Relaxed point defects in MgZn4O5 (P3m1)

Each is one defect in a periodic cell, named by the atoms that it adds and removes. Nearby atoms may have rearranged, and its site needn't be the most stable one. Unless it was free, the lattice is the bulk crystal's, which may come from another functional.

One O vacancy (Mg14O69Zn56), relaxed in r2SCAN:
139
Lattice="-8.1127 -2.8103 0 6.4901 -5.6206 0 0 0 25.9006" pbc="T T T"
Mg -3.248 -5.619 0.013
Mg 0.002 -5.62 0.013
Mg 3.243 -5.619 0.013
Mg -4.865 -2.809 0.013
Mg -1.622 -2.814 0.013
Mg 1.622 -2.813 0.013
Mg 0 0 0.008
O -1.623 -6.556 0.582
O 1.623 -6.557 0.599
O -6.489 -3.748 0.582
O -3.245 -3.747 0.599
O 0 -3.747 0.599
O 3.245 -3.747 0.599
O -1.624 -0.938 0.582
Zn -1.622 -6.551 2.556
Zn 1.624 -6.559 2.581
Zn -6.485 -3.751 2.556
Zn -3.245 -3.747 2.581
Zn -0.002 -3.748 2.581
Zn 3.246 -3.745 2.581
Zn -1.629 -0.939 2.556
O -3.238 -5.624 3.217
O -0.004 -5.625 3.216
O 3.25 -5.622 3.216
O -4.874 -2.815 3.217
O -1.623 -2.802 3.217
O 1.621 -2.805 3.216
O 0 0 3.179
Mg 0 0 5.143
Mg -3.231 -5.626 5.204
Mg -0.003 -5.631 5.202
Mg 3.256 -5.618 5.202
Mg -4.879 -2.82 5.204
Mg -1.625 -2.796 5.204
Mg 1.615 -2.802 5.202
O -1.619 -6.588 5.796
O 1.632 -6.56 5.752
O -0.007 -3.754 5.752
O -6.518 -3.735 5.796
O -3.245 -3.747 5.754
O 3.243 -3.737 5.752
O -1.598 -0.919 5.796
Zn 1.66 -6.567 7.725
Zn -0.027 -3.775 7.725
Zn -3.245 -3.747 7.727
Zn 3.234 -3.71 7.725
Zn -1.615 -6.763 7.776
Zn -6.672 -3.651 7.776
Zn -1.448 -0.828 7.776
O -0.019 -5.669 8.306
O -3.195 -5.65 8.307
O 3.297 -5.613 8.306
O -4.918 -2.839 8.307
O -1.622 -2.752 8.307
O 1.59 -2.77 8.306
Zn 0 0 10.026
Zn -3.234 -5.627 10.29
Zn 0.001 -5.637 10.291
Zn 3.259 -5.612 10.291
Zn -4.879 -2.817 10.29
Zn -1.623 -2.797 10.29
Zn 1.608 -2.803 10.291
O -1.62 -6.614 10.861
O 1.639 -6.559 10.895
O -0.009 -3.761 10.895
O -6.54 -3.721 10.861
O -3.245 -3.747 10.892
O 3.238 -3.732 10.895
O -1.575 -0.907 10.861
Zn -1.62 -6.582 12.848
Zn -6.512 -3.737 12.848
Zn -1.602 -0.923 12.848
Zn 1.627 -6.559 12.882
Zn -0.004 -3.75 12.882
Zn -3.245 -3.747 12.882
Zn 3.244 -3.742 12.882
O -3.233 -5.626 13.482
O -0.006 -5.628 13.483
O 3.255 -5.622 13.483
O -4.878 -2.819 13.482
O -1.624 -2.797 13.482
O 1.619 -2.801 13.483
O 0 0 13.512
Zn -3.24 -5.623 15.471
Zn -0.003 -5.623 15.471
Zn 3.249 -5.622 15.471
Zn -4.872 -2.814 15.471
Zn -1.623 -2.805 15.471
Zn 1.622 -2.806 15.471
Zn 0 0 15.489
O -1.622 -6.556 16.101
O 1.623 -6.558 16.086
O -6.489 -3.748 16.101
O -3.245 -3.747 16.087
O -0.001 -3.747 16.086
O 3.245 -3.746 16.086
O -1.624 -0.937 16.101
Zn -1.623 -6.557 18.086
Zn 1.623 -6.557 18.075
Zn -6.489 -3.747 18.086
Zn -3.245 -3.747 18.075
Zn 0 -3.747 18.075
Zn 3.245 -3.747 18.075
Zn -1.623 -0.937 18.086
O -3.247 -5.619 18.698
O 0.002 -5.62 18.698
O 3.243 -5.619 18.698
O -4.865 -2.809 18.698
O -1.622 -2.813 18.698
O 1.622 -2.812 18.698
O 0 0 18.704
Zn -3.246 -5.62 20.685
Zn 0 -5.62 20.685
Zn 3.244 -5.62 20.685
Zn -4.867 -2.81 20.685
Zn -1.622 -2.811 20.685
Zn 1.623 -2.811 20.685
Zn 0 0 20.69
O -1.623 -6.556 21.306
O 1.622 -6.557 21.305
O -6.489 -3.748 21.306
O -3.245 -3.747 21.305
O 0 -3.747 21.305
O 3.245 -3.747 21.305
O -1.624 -0.938 21.306
Zn -1.623 -6.556 23.292
Zn 1.622 -6.557 23.289
Zn -6.489 -3.748 23.292
Zn -3.245 -3.747 23.289
Zn 0 -3.747 23.289
Zn 3.245 -3.747 23.289
Zn -1.624 -0.938 23.292
O -3.247 -5.62 23.929
O 0.001 -5.62 23.93
O 3.244 -5.62 23.93
O -4.866 -2.809 23.929
O -1.622 -2.812 23.929
O 1.623 -2.812 23.93
O 0 0 23.925
